Relaxed crystal structures

K3BrCl2 (P-3m1), relaxed in r2SCAN:
{"group": "P-3m1", "cell": {"a": 4.522, "c": 11.083}, "sites": [["K", "1a", 0, 0, 0], ["K", "2d", "1/3", "2/3", 0.3224], ["Br", "1b", 0, 0, 0.5], ["Cl", "2d", "1/3", "2/3", 0.8389]]}

Ge3Te2Se (P-3m1), relaxed in r2SCAN:
{"group": "P-3m1", "cell": {"a": 4.14, "c": 10.1}, "sites": [["Ge", "1a", 0, 0, 0], ["Ge", "2d", "1/3", "2/3", 0.3471], ["Te", "2d", "1/3", "2/3", 0.8262], ["Se", "1b", 0, 0, 0.5]]}
